Relaxed structures from a DFT study of these cases:
- an N vacancy with added O near the interface of SiO2 on Si3N4
- an N vacancy near the interface of SiO2 on Si3N4

They can include metastable forms and reference structures, such as a clean host or a free molecule. Learned potentials proposed many of the starting structures, and made any amorphous part.

A periodic cell (H11N80O76Si97, charge -1), relaxed in HSE06:
264
Lattice="11.3 0 0 0 11.3 0 0.0291 0.0511 25.4063" pbc="T T T"
O 6.301 10.131 0.146
Si 6.872 8.614 0.248
Si 3.221 9.71 0.318
O 10.506 10.576 0.322
O 8.995 5.905 0.369
N 1.795 6.459 0.358
N 10.72 7.854 0.434
Si 9.632 2.237 0.695
O 5.007 5.901 0.793
N 4.197 8.35 0.817
O 11.087 2.927 0.929
N 1.681 9.25 0.884
Si 1.161 2.011 1.059
Si 6.135 4.775 1.089
N 3.78 11.127 1.097
N 8.307 3.085 1.304
Si 3.483 3.823 1.34
Si 5.51 10.894 1.295
Si 10.009 6.606 1.416
N 6.272 1.022 1.628
O 2.559 2.534 1.683
N 5.093 3.496 1.731
N 9.263 0.854 1.818
N 6.631 7.949 1.827
Si 10.625 11.118 1.884
N 11.201 5.494 2.005
Si 1.522 6.121 1.98
Si 7.779 1.585 2.084
N 0.684 0.868 2.206
N 2.716 4.955 2.345
N 7.117 5.265 2.43
Si 5.036 8.398 2.379
Si 1.306 9.179 2.583
Si 5.52 2.138 2.734
Si 8.04 3.88 2.819
N 10.984 9.758 2.846
N 5.206 10.037 2.806
N 9.149 7.099 2.893
Si 3.757 11.004 2.898
Si 7.394 6.906 2.953
H 10.27 9.048 2.958
N 1.47 7.528 3.087
N 7.078 2.531 3.416
H 3.615 6.864 3.447
Si 10.98 4.604 3.463
N 2.383 10.168 3.517
N 4.31 1.248 3.638
N 0.875 3.407 3.731
N 9.495 3.829 3.75
N 4.398 7.456 3.671
Si 0.711 1.676 3.824
Si 2.378 4.221 3.854
H 9.748 1.906 4.107
N 10.46 1.266 4.421
Si 9.652 6.702 4.529
N 11.156 5.979 4.639
N 6.809 7.353 4.564
N 2.4 5.639 4.744
Si 1.34 6.897 4.738
N 1.96 1.124 4.891
N 3.432 3.506 4.985
Si 3.522 1.846 5.116
N 8.435 5.539 5.094
Si 1.88 10.702 5.107
H 7.429 2.451 5.203
Si 5.225 7.175 5.151
Si 9.035 4.016 5.477
N 0.306 10.404 5.655
Si 10.27 0.311 5.768
N 9.25 7.766 5.821
Si 7.775 6.829 5.903
N 8.069 2.704 5.962
Si 3.296 4.958 5.977
N 4.85 5.647 6.018
N 1.852 7.663 6.222
N 3.051 10.123 6.243
N 8.909 10.675 6.242
H 10.841 5.007 6.407
N 5.048 8.259 6.518
H 5.508 10.655 6.452
N 4.151 1.533 6.692
N 10.162 4.312 6.687
Si 3.344 8.502 6.798
Si 9.277 9.079 6.862
Si 4.237 11.134 6.99
N 10.713 0.856 7.3
N 2.297 5.118 7.402
Si 5.776 5.257 7.434
N 6.99 6.534 7.367
Si 0.319 10.63 7.367
Si 7.446 2.483 7.546
N 6.044 3.539 7.625
N 7.679 9.15 7.685
Si 7.962 10.887 7.718
Si 1.84 6.751 7.758
Si 6.321 8.119 7.8
N 6.786 0.857 7.873
N 10.728 9.264 7.92
N 1.598 0.187 8.111
Si 4.652 2.555 8.128
N 0.585 3.146 8.308
Si 10.253 3.784 8.279
N 3.17 7.67 8.323
Si 0.513 1.478 8.432
N 8.899 2.723 8.513
Si 1.988 4.012 8.696
N 4.175 10.867 8.71
N 4.897 5.527 8.861
N 0.573 6.93 8.928
N 3.269 3.018 8.985
Si 5.655 0.374 9.218
N 8.853 11.142 9.16
Si 0.204 8.582 9.274
Si 4.308 7.014 9.448
N 5.644 8.114 9.389
Si 2.535 10.966 9.428
Si 9.351 1.446 9.571
N 10.233 4.849 9.624
H 5.258 4.949 9.61
N 5.17 1.879 9.688
N 1.631 9.536 9.831
N 11.008 1.246 9.953
H 9.404 4.801 10.196
N 1.744 4.859 10.188
Si 0.267 5.739 10.22
N 6.473 10.624 10.238
N 2.239 1.014 10.589
Si 3.662 2.12 10.584
Si 5.823 9.136 10.741
Si 8.04 11.137 10.662
N 10.855 8.662 10.862
N 8.398 1.532 10.973
N 3.885 6.571 11.064
H 8.777 6.994 11.1
Si 0.581 0.852 11.345
Si 2.979 5.047 11.37
Si 1.118 9.22 11.435
N 4.356 9.35 11.608
N 3.69 3.473 11.751
Si 9.963 7.526 11.788
N 11.191 6.267 11.853
O 6.901 8.735 11.923
N 8.605 10.712 12.244
Si 3.77 7.855 12.268
N 0.884 10.672 12.252
Si 4.392 11.117 12.273
N 2.021 8.074 12.392
Si 9.024 1.126 12.492
N 10.728 1.572 12.589
O 2.273 5.453 12.792
Si 1.189 6.645 12.93
O 5.471 4.89 12.966
Si 7.245 9.96 12.982
N 5.992 11.126 13.048
Si 4.503 3.595 13.299
N 9.609 8.186 13.329
H 10.133 9.042 13.475
O 3.258 10.991 13.515
O 8.022 1.632 13.681
O 5.461 2.373 13.7
N 4.715 7.348 13.75
Si 1.694 10.729 13.756
Si 5.955 6.111 13.909
O 7.46 6.777 13.888
Si 6.476 1.17 13.972
Si 0.077 1.861 14.12
O 1.083 3.119 14.23
O 0.86 6.884 14.514
Si 8.383 7.994 14.502
O 0.966 0.596 14.58
O 3.533 3.761 14.639
N 7.441 9.437 14.627
O 1.376 9.455 14.681
O 10.207 2.048 15.203
O 6.109 5.275 15.307
Si 4.526 8.066 15.316
Si 2.177 3.316 15.421
Si 1.502 8.058 15.443
O 4.827 9.648 15.37
O 6.395 0.569 15.496
Si 6.305 10.251 15.707
O 3.038 7.741 15.808
O 9.072 7.833 15.962
O 2.381 1.911 16.257
O 5.589 7.45 16.409
O 1.481 4.393 16.471
Si 6.294 6.02 16.718
Si 10.214 1.961 16.8
O 10.466 5.842 16.833
O 0.815 8.235 16.893
O 8.745 1.495 17.231
Si 9.263 6.844 17.22
O 0.086 0.996 17.326
O 7.798 6.138 17.32
O 6.399 10.062 17.336
Si 1.692 0.911 17.377
Si 0.146 4.682 17.38
O 10.497 3.392 17.455
O 1.958 10.587 17.485
O 5.48 5.128 17.75
Si 1.218 9.259 18.092
O 4.737 2.788 18.386
Si 8.005 1.82 18.616
O 7.331 3.294 18.606
O 4.426 0.156 18.743
O 2.308 1.562 18.732
Si 5.84 3.921 18.738
O 9.626 7.548 18.653
O 11.098 9.709 18.742
Si 5.911 10.813 18.68
O 6.834 0.794 18.9
O 0.514 5.055 18.897
Si 3.871 1.635 19.122
O 2.097 8.413 19.195
Si 9.978 8.864 19.547
O 9.096 1.536 19.768
O 8.577 9.612 19.814
O 6.054 9.868 19.998
O 5.762 4.635 20.18
O 3.841 6.568 20.198
Si 0.727 4.955 20.486
Si 2.504 7.467 20.463
O 3.94 2.108 20.667
O 1.841 3.803 20.707
O 1.314 6.426 20.888
Si 7.394 9.854 20.907
Si 4.843 5.618 21.07
O 10.615 8.746 21.051
Si 8.997 0.994 21.288
O 10.66 4.538 21.311
Si 3.138 3.24 21.489
O 10.27 0.064 21.637
O 7.704 11.324 21.564
O 2.873 8.43 21.725
O 3.991 4.544 21.941
O 5.785 6.545 21.976
O 7.292 8.702 22.04
O 8.972 2.401 22.092
Si 10.852 9.947 22.145
O 1.13 10.243 22.381
Si 10.058 3.548 22.485
O 2.671 2.462 22.802
Si 6.812 7.389 22.883
O 11.302 2.677 23.009
Si 2.193 9.181 22.973
O 8.08 6.454 23.276
O 10.14 9.442 23.5
Si 1.427 2.935 23.683
O 9.354 4.33 23.717
O 1.464 4.612 23.751
O 1.279 8.126 23.802
O 3.68 6.532 24.021
O 3.223 9.803 24.07
Si 8.331 5.349 24.447
N 6.117 7.77 24.4
Si 2.544 5.494 24.596
H 9.525 1.816 24.726
O 1.528 1.881 24.908
O 6.926 4.738 25.024
Si 4.713 7.149 25.145
Si 9.964 9.256 25.091
O 3.354 4.225 25.197
Si 1.077 7.976 25.394
O 8.443 8.881 25.351
